Relaxed structures: amorphous Ta31Y30Hf20Si19 oxide

A learned potential made each cell by melting and quenching, and DFT then relaxed it at 0 K.

A cell of the glass, with its volume free (Hf7O66Si6Ta10Y10), relaxed in r2SCAN+rVV10:
99
Lattice="10.9414 0 0 0 10.9414 0 0 0 10.9414" pbc="T T T"
Y 3.223 6.606 0.029
O 0.194 7.002 0.257
O 8.046 10.441 0.342
O 6.69 4.064 0.363
O 1.922 4.568 0.357
O 2.078 1.764 0.663
Si 6.469 5.636 0.679
O 9.39 3.748 0.759
Hf 0.007 5.157 0.792
O 2.373 8.421 0.759
O 4.898 5.745 0.906
O 0.188 9.816 1.09
Si 2.021 3.211 1.314
O 8.793 8.116 1.382
O 7.776 2.032 1.673
Y 5.537 2.542 1.733
O 5.727 8.72 1.696
Ta 9.249 10.024 1.65
Si 1.528 9.228 1.859
O 5.057 0.393 2.015
O 0.555 3.269 1.99
O 7.248 6.118 2.068
O 3.348 3.292 2.225
O 2.376 10.43 2.493
Hf 9.653 2.584 2.638
Ta 7.157 8.066 2.574
O 9.74 0.547 2.837
O 0.085 5.782 2.784
O 2.755 6.202 2.895
O 0.997 8.267 3.067
O 8.107 9.624 3.219
O 5.588 4.025 3.281
Si 1.289 6.687 3.417
Ta 4.097 10.545 3.446
O 8.814 4.026 3.653
Hf 3.697 4.593 3.825
O 6.454 7.431 4.226
O 3.315 8.841 4.228
Y 7.12 5.214 4.27
O 3.435 1.018 4.378
O 10.741 2.399 4.437
O 1.786 4.072 4.421
O 5.414 9.958 4.786
Y 10.567 4.697 4.907
Hf 1.866 2.144 4.995
O 1.106 6.615 5.037
O 10.213 9.014 5.113
Y 9.498 0.143 5.157
O 4.695 5.786 5.292
O 8.926 6.418 5.329
Hf 4.719 7.903 5.321
O 0.842 0.331 5.547
O 3.928 3.324 5.454
Y 1.41 9.061 5.516
O 7.577 1.376 5.629
O 6.6 4.075 6.111
Ta 9.308 7.881 6.449
O 2.979 7.629 6.503
O 9.224 3.491 6.573
O 8.287 9.555 6.637
Y 6.298 10.469 6.805
O 1.98 2.151 6.932
Ta 4.706 4.412 6.853
Ta 7.548 2.655 7.008
O 5.62 8.373 6.993
O 0.278 5.064 7.097
O 0.124 7.701 7.226
Ta 1.755 6.437 7.308
O 2.958 4.958 7.436
O 9.949 0.49 7.477
Ta 0.866 0.783 7.617
O 1.647 9.967 7.608
O 5.51 2.813 7.909
O 5.47 5.708 8.03
O 8.331 7.193 8.019
O 7.416 1.047 8.128
Ta 10.093 4.044 8.291
O 4.993 0.195 8.493
O 0.171 2.639 8.658
Hf 6.239 7.432 8.704
O 8.213 3.455 8.877
Si 5.146 1.684 9.066
O 2.007 7.038 9.054
Hf 8.684 10.665 9.096
O 7.075 9.37 9.174
O 1.303 0.568 9.517
O 10.094 9.288 9.454
O 3.662 2.115 9.646
Y 1.358 9.164 9.725
O 10.105 5.245 9.754
O 4.765 7.988 9.931
Y 9.252 7.366 10.111
O 9.245 1.333 10.22
Si 2.649 1.012 10.318
O 6.145 1.71 10.401
O 7.145 6.54 10.436
O 3.332 10.544 10.59
Y 5.448 9.963 10.729
Ta 8.077 2.662 10.791

A cell of the glass, with its volume free (Hf6O66Si7Ta10Y10), relaxed in r2SCAN+rVV10:
99
Lattice="10.8474 0 0 0 10.8474 0 0 0 10.8474" pbc="T T T"
O 8.256 7.13 0.017
O 5.315 6.234 0.107
O 7.698 9.758 0.127
O 1.207 1.421 0.318
O 4.545 8.921 0.263
O 6.07 0.928 0.57
O 8.568 2.152 0.668
Y 1.506 4.989 0.761
Y 1.05 8.324 1.028
Hf 4.384 10.833 1.143
O 2.71 6.873 1.151
Ta 8.116 8.335 1.352
O 9.906 9.013 1.721
O 0.016 3.207 1.781
Y 5.204 3.398 1.762
O 0.164 6.439 1.778
Hf 4.561 7.143 1.752
O 2.428 10.079 1.797
O 3.725 1.696 1.86
O 7.397 4.37 2.027
O 6.288 8.286 2.123
Y 1.624 1.771 2.476
O 2.642 4.074 2.578
O 5.295 5.562 2.756
O 8.431 6.96 2.794
Y 8.837 2.834 2.857
O 10.448 0.723 3.057
O 6.439 2.034 3.067
O 8.099 9.749 3.18
O 4.644 10.026 3.152
O 0.905 8.863 3.461
Hf 10.314 6.352 3.602
O 3.536 7.665 3.65
Ta 2.777 9.541 3.646
Ta 10.001 9.885 3.613
Hf 7.171 5.653 3.679
O 9.177 4.798 3.904
Hf 6.378 9.222 4.03
Si 2.383 4.489 4.115
O 1.29 5.687 4.335
O 2.215 0.25 4.552
Si 6.617 1.595 4.608
O 6.498 7.384 4.721
O 1.934 3.045 4.78
O 8.195 1.996 4.87
O 9.812 7.885 4.893
O 3.624 5.1 4.972
O 6.495 0.027 5.154
O 9.55 10.373 5.413
Ta 3.144 6.899 5.491
O 5.461 2.236 5.558
O 2.96 9.04 5.598
O 7.154 4.988 5.69
O 0.627 1.296 6.192
Si 1.792 2.453 6.31
O 9.514 3.849 6.622
O 4.519 7.1 6.579
Ta 9.525 8.744 6.635
Ta 1.989 10.533 6.59
O 0.666 9.252 6.713
O 7.717 8.596 6.814
O 3.01 1.419 6.881
Y 9.284 1.509 6.85
Si 7.954 4.195 6.9
O 1.843 6.724 6.867
Y 6.594 6.816 6.997
O 7.287 2.776 7.317
Hf 5.664 1.486 7.388
O 1.599 3.53 7.454
O 10.274 7.34 7.769
O 5.067 10.412 7.815
O 9.586 10.23 8.044
O 2.665 9.31 8.092
O 7.884 5.251 8.173
Y 10.656 4.589 8.419
Ta 1.29 7.683 8.419
O 1.131 0.4 8.51
O 4.591 2.658 8.577
O 7.203 0.822 8.742
O 4.901 5.268 8.671
O 9.954 2.393 8.834
O 5.681 7.857 8.881
Ta 4.272 9.38 9.151
Si 10.71 10.485 9.204
O 3.296 7.422 9.319
Y 2.48 2.031 9.355
Si 4.737 6.672 9.508
Si 4.848 3.894 9.605
O 0.998 6.339 9.647
O 0.509 9.058 9.753
O 3.699 0.179 10.049
O 1.097 3.582 9.984
O 9.857 0.385 10.383
Ta 7.7 0.709 10.507
O 6.164 3.592 10.47
O 9.756 4.39 10.495
Ta 10.443 2.454 10.723
O 3.621 3.856 10.661
Y 7.792 5.035 10.704

A cell of the glass, with its volume free (Hf7O66Si6Ta10Y10), relaxed in r2SCAN+rVV10:
99
Lattice="11.0515 0 0 0 11.0515 0 0 0 11.0515" pbc="T T T"
Ta 5.358 5.81 0.01
O 8.387 3.298 0.052
O 0.664 7.286 0.128
O 1.553 4.584 0.19
O 3.376 6.666 0.166
Hf 1.808 2.548 0.399
O 7.395 0.699 0.466
O 0.213 1.325 0.464
O 1.665 9.983 0.688
Y 3.583 10.986 0.994
O 7.337 9.262 1.236
O 5.422 4.392 1.312
Ta 1.915 6.426 1.365
O 5.847 7.149 1.455
O 3.324 2.073 1.581
O 8.572 6.957 1.586
Y 7.371 3.407 1.886
Si 7.224 7.773 1.974
O 9.849 10.445 2.235
Ta 10.605 1.06 2.27
O 0.859 2.756 2.325
O 0.29 5.636 2.291
O 8.993 1.893 2.406
O 2.752 5.038 2.469
Y 7.742 10.992 2.649
O 1.839 7.83 2.688
O 6.279 1.868 3.117
O 3.792 10.538 3.069
Y 4.333 3.547 3.277
Ta 1.128 4.218 3.442
O 7.88 4.78 3.365
Y 9.524 6.158 3.463
O 7.427 8.203 3.538
O 10.994 1.142 4.212
O 4.912 5.51 4.314
Si 1.431 7.857 4.279
Si 4.415 10.024 4.413
O 10.715 4.378 4.507
O 6.034 10.519 4.494
O 10.915 7.56 4.621
O 4.617 8.422 4.604
O 2.46 3.631 4.695
O 8.388 0.347 4.776
O 2.321 6.59 4.861
Hf 6.68 1.604 5.107
O 1.825 9.191 5.096
O 5.523 3.227 5.333
Y 7.028 4.931 5.374
O 8.715 6.41 5.535
Ta 4.157 6.687 5.522
Hf 6.94 8.751 5.454
Ta 9.796 1.483 5.63
O 8.316 2.735 5.624
O 3.879 10.614 5.89
O 6.106 7.023 6.126
Ta 10.144 7.122 6.585
O 8.545 8.874 6.572
O 0.121 2.449 6.716
Y 1.71 4.078 6.769
O 0.237 5.751 6.774
O 5.876 1.116 6.885
O 3.833 5.444 7.015
O 9.867 0.245 7.083
O 3.365 7.93 7.09
Hf 1.996 9.428 7.076
O 5.985 9.512 7.097
Si 5.057 10.8 7.085
O 0.088 8.745 7.273
O 6.85 4.816 7.522
O 1.741 0.345 7.759
O 3.199 2.499 7.789
Y 5.197 3.545 7.869
Y 6.893 6.839 8.26
O 9.218 7.114 8.279
Hf 9.283 9.547 8.403
O 4.123 10.973 8.387
Si 2.988 1.089 8.544
Hf 10.976 1.421 8.5
O 9.251 2.283 8.745
O 1.797 5.399 8.768
Hf 3.368 6.731 8.817
O 2.067 8.564 9.131
O 8.029 11.034 9.223
O 10.985 10.603 9.343
O 6.194 2.4 9.419
O 0.96 3.008 9.387
O 5.118 7.324 9.446
O 7.542 8.648 9.456
O 4.462 4.888 9.607
Si 0.803 4.622 9.767
O 10.352 5.021 9.837
Ta 7.863 1.959 9.966
O 2.754 1.199 10.152
O 9.9 8.738 10.256
O 7.111 5.863 10.378
Ta 0.757 9.121 10.407
Y 9.291 6.644 10.557
Ta 6.913 10.037 10.568
O 5.119 10.183 10.73

A cell of the glass, with its volume free (Hf6O65Si6Ta11Y9), relaxed in r2SCAN+rVV10:
97
Lattice="10.9989 0 0 0 10.9989 0 0 0 10.9989" pbc="T T T"
O 9.4 6.389 0.228
Y 10.084 8.371 0.243
O 3.336 7.226 0.321
O 8.322 9.696 0.429
Y 0.346 2.143 0.603
O 1.079 5.724 0.801
O 0.132 10.953 1.027
O 2.616 9.673 1.07
O 3.369 4.971 1.196
O 7.113 0.648 1.416
Ta 5.768 2.081 1.475
O 7.277 3.293 1.609
O 5.839 7.724 1.591
O 4.489 0.57 1.758
Ta 4.489 6.549 2.042
O 0.251 8.401 2.173
O 1.061 3.235 2.316
Ta 1.11 10.09 2.328
O 9.528 2.021 2.443
Ta 1.739 4.933 2.375
Y 6.916 9.354 2.546
Si 8.314 3.096 2.817
O 4.861 2.737 2.958
O 2.112 0.506 3.11
O 5.801 5.498 3.092
O 3.564 7.656 3.128
O 8.466 7.838 3.101
O 8.801 4.541 3.338
O 3.226 5.179 3.601
O 0.705 5.948 3.676
O 10.595 10.467 3.697
Hf 3.915 1.042 3.801
Hf 7.552 6.228 3.902
O 7.946 10.698 4.013
Ta 9.493 0.872 4.109
O 7.719 2.231 4.115
O 5.481 10.722 4.143
Y 10.376 8.042 4.408
O 1.551 8.984 4.584
O 2.988 2.702 4.671
O 10.784 2.11 4.849
Y 4.84 4.136 4.757
O 6.361 7.81 4.756
Y 10.486 4.575 4.978
Y 2.524 6.78 4.952
Ta 6.718 0.717 5.345
O 9.078 6.272 5.328
O 5.299 1.917 5.361
O 2.717 0.217 5.633
O 6.805 5.137 5.563
Hf 1.565 2.039 5.751
O 3.773 8.78 5.816
Si 2.336 9.656 5.861
O 8.848 0.703 6.023
O 3.948 5.63 6.143
O 9.727 8.964 6.223
O 0.714 6.739 6.318
Ta 5.598 8.544 6.271
O 1.03 3.864 6.376
O 6.391 10.213 6.59
O 9.209 3.993 6.662
Ta 8.019 5.445 7.068
O 7.011 1.684 7.27
O 1.658 9.255 7.262
O 7.904 7.397 7.389
Si 9.053 8.549 7.598
O 1.559 1.711 7.775
O 5.361 7.496 7.759
Ta 8.546 0.733 7.968
O 4.029 3.436 7.989
Hf 4.552 5.666 8.031
O 6.471 4.775 8.079
Hf 0.956 7.555 8.098
Y 10.844 3.659 8.215
O 8.474 9.895 8.343
O 10.009 1.642 8.548
O 2.699 6.537 8.645
O 10.091 8.032 8.742
Y 5.954 2.71 8.842
O 9.053 5.207 8.809
O 4.327 0.991 8.945
Ta 2.868 2.218 8.967
O 0.421 5.719 9.35
O 3.438 9.413 9.733
O 7.642 1.01 9.789
O 1.908 3.705 9.826
O 4.273 5.081 9.931
Si 9.968 5.345 10.19
O 1.143 8.232 10.259
Ta 2.464 5.532 10.361
O 2.318 1.304 10.627
O 10.224 3.766 10.591
O 5.855 10.296 10.672
O 5.05 2.468 10.849
Si 2.608 8.585 10.818
Hf 3.99 10.997 10.775
Si 7.323 10.869 10.948

A cell of the glass, with its volume free (Hf7O66Si6Ta10Y10), relaxed in r2SCAN+rVV10:
99
Lattice="10.956 0 0 0 10.956 0 0 0 10.956" pbc="T T T"
Si 3.468 8.076 0.041
O 7.502 1.117 0.164
O 1.192 4.941 0.236
Ta 8.213 4.835 0.451
O 3.929 6.666 0.724
O 7.882 6.855 0.674
O 0.408 10.442 0.695
O 5.077 0.278 1.346
O 2.823 8.858 1.279
O 9.82 8.16 1.403
O 2.818 1.631 1.623
Hf 0.616 1.158 1.942
Si 8.289 7.864 1.901
O 7.302 9.16 1.911
O 7.597 3.937 1.989
O 3.042 4.312 2.013
Ta 0.837 4.983 2.113
O 9.855 5.172 2.116
Y 6.84 1.756 2.278
O 0.645 3.083 2.297
Y 0.814 8.777 2.272
O 9.704 1.168 2.613
Si 3.33 2.885 2.65
O 1.706 6.69 2.605
Y 3.973 7.431 2.829
O 4.8 2.276 3.021
O 1.752 10.724 3.061
Hf 3.681 0.309 3.335
O 8.245 7.37 3.401
O 4.704 9.562 3.465
O 7.38 0.2 3.805
Hf 8.679 4.433 3.832
O 2.564 2.316 4.001
O 7.75 2.575 4.137
O 0.901 4.733 4.09
O 9.536 9.962 4.127
Hf 7.457 9.156 4.196
O 3.952 5.679 4.279
Ta 9.098 1.172 4.448
O 6.9 5.134 4.409
O 5.801 7.698 4.446
O 0.317 8.048 4.395
O 9.917 3.071 4.786
O 3.037 8.18 4.84
O 0.161 1.043 5.103
Hf 0.996 2.978 5.086
Y 1.762 6.364 5.124
Si 10.238 8.944 5.206
O 9.5 5.632 5.277
Ta 5.472 5.855 5.304
O 4.072 0.089 5.357
Ta 4.564 9.103 5.494
O 8.836 8.293 5.803
O 6.441 9.694 6
O 8.898 0.498 6.317
O 2.255 4.214 6.257
O 10.928 9.63 6.555
O 5.313 4.604 6.688
O 4.845 7.284 6.654
O 0.619 6.778 6.937
Hf 10.756 0.695 7.104
O 1.231 2.18 7.148
Ta 9.694 6.033 7.053
Y 5.236 0.72 7.376
Si 2.536 3.197 7.515
O 4.041 9.483 7.457
O 3.856 2.294 7.555
O 7.787 5.877 7.6
O 10.275 4.454 7.721
Y 8.191 9.326 7.672
Y 0.998 8.438 8.286
O 6.835 2.827 8.423
Hf 6.354 4.811 8.365
O 9.705 7.687 8.363
Ta 4.749 7.921 8.521
O 7.411 0.206 8.581
O 9.768 1.771 8.583
O 6.495 8.462 8.666
O 2.217 3.909 8.936
O 0.42 10.608 8.862
O 4.806 6.032 9.004
Ta 8.056 1.792 9.41
O 5.116 0.378 9.538
O 2.869 7.831 9.461
Y 0.036 3.719 9.651
O 8.628 9.206 10.069
O 2.531 0.174 10.205
O 9.651 5.684 10.24
Si 0.911 0.241 10.299
O 6.681 4.782 10.404
Ta 9.65 7.635 10.377
O 0.484 8.013 10.367
O 8.932 3.274 10.535
O 4.843 8.753 10.464
Y 3.394 4.793 10.652
Y 6.681 9.991 10.736
O 0.542 1.763 10.778
O 4.43 2.882 10.759
Ta 4.071 1.084 10.901

A cell of the glass, with its volume free (Hf7O66Si6Ta10Y10), relaxed in r2SCAN+rVV10:
99
Lattice="11.1805 0 0 0 11.1805 0 0 0 11.1805" pbc="T T T"
O 9.823 4.526 0.117
O 5.563 6.993 0.223
Y 2.008 7.93 0.178
Ta 8.841 10.748 0.282
O 5.071 0.436 0.359
Hf 2.593 4.11 0.363
O 1.112 2.602 0.6
O 11.112 6.924 0.94
O 6.365 9.338 0.921
O 1.281 9.818 0.946
O 7.318 3.283 1.197
O 2.541 5.959 1.169
Y 3.031 11.098 1.346
O 4.143 3.31 1.397
O 3.772 8.861 1.418
O 7.599 0.452 1.571
Ta 8.942 3.974 1.717
Ta 5.377 7.955 1.884
O 8.234 5.768 2.018
O 9.411 9.961 1.997
Y 5.905 1.882 2.075
O 9.863 2.208 2.073
Ta 0.504 2.519 2.523
O 5.154 5.993 2.495
O 1.909 3.917 2.569
O 1.294 0.785 2.658
Y 0.944 6.006 2.841
Y 0.244 9.953 2.806
O 10.609 4.41 2.873
O 4.374 0.385 3.019
O 6.939 7.684 3.088
Hf 3.843 4.433 3.203
Ta 6.875 5.572 3.359
O 1.341 8.147 3.4
Hf 8.187 11.06 3.401
O 5.75 3.91 3.752
O 7.182 1.49 3.88
O 8.206 4.133 3.875
O 4.669 8.449 3.949
O 2.962 6.02 4.04
O 10.047 0.131 4.228
O 6.658 10.082 4.221
O 0.146 2.458 4.528
O 3.477 2.929 4.577
Hf 2.835 7.89 4.744
Hf 4.7 10.6 4.653
O 0.46 5.694 5.04
O 6.731 6.216 5.127
Hf 6.786 8.246 5.144
Y 9.948 4.238 5.177
O 2.825 9.979 5.157
Si 10.444 1.291 5.327
O 8.763 8.894 5.281
Y 7.013 2.905 5.508
O 5.056 1.011 5.805
O 9.15 2.148 5.787
O 1.173 8.029 6.182
Ta 3.755 2.372 6.305
Si 0.407 6.617 6.357
O 0.124 0.628 6.474
O 9.965 6.826 6.478
O 5.492 9.155 6.521
O 3.657 7.21 6.619
O 8.243 4.516 6.674
Si 9.141 8.213 6.706
O 2.328 3.549 6.91
Y 1.357 10.199 6.897
O 5.138 3.437 6.997
O 7.667 7.711 7.175
O 2.857 0.89 7.46
O 0.823 5.753 7.649
O 10.038 9.08 7.739
Ta 4.498 8.208 7.864
Hf 7.73 5.749 8.101
O 3.187 9.596 8.056
Ta 1.427 4.095 8.444
O 0.031 2.96 8.554
O 5.685 6.764 8.71
O 5.224 1.275 8.801
Ta 3.848 0.093 8.963
O 0.524 10.403 9.063
Y 5.268 3.361 9.295
O 6.977 4.45 9.295
O 9.237 6.326 9.264
Si 10.695 9.151 9.269
O 2.652 3.139 9.617
O 3.554 7.512 9.682
O 0.363 7.808 9.665
O 5.071 9.802 9.651
Y 0.635 1.322 9.934
Si 4.78 6.505 10.105
O 1.098 5.166 10.192
O 2.677 0.451 10.348
O 4.181 5.018 10.262
O 7.356 10.893 10.251
O 9.549 9.293 10.389
Ta 10.631 6.08 10.527
O 9.986 0.844 10.919
Si 5.965 10.411 10.917
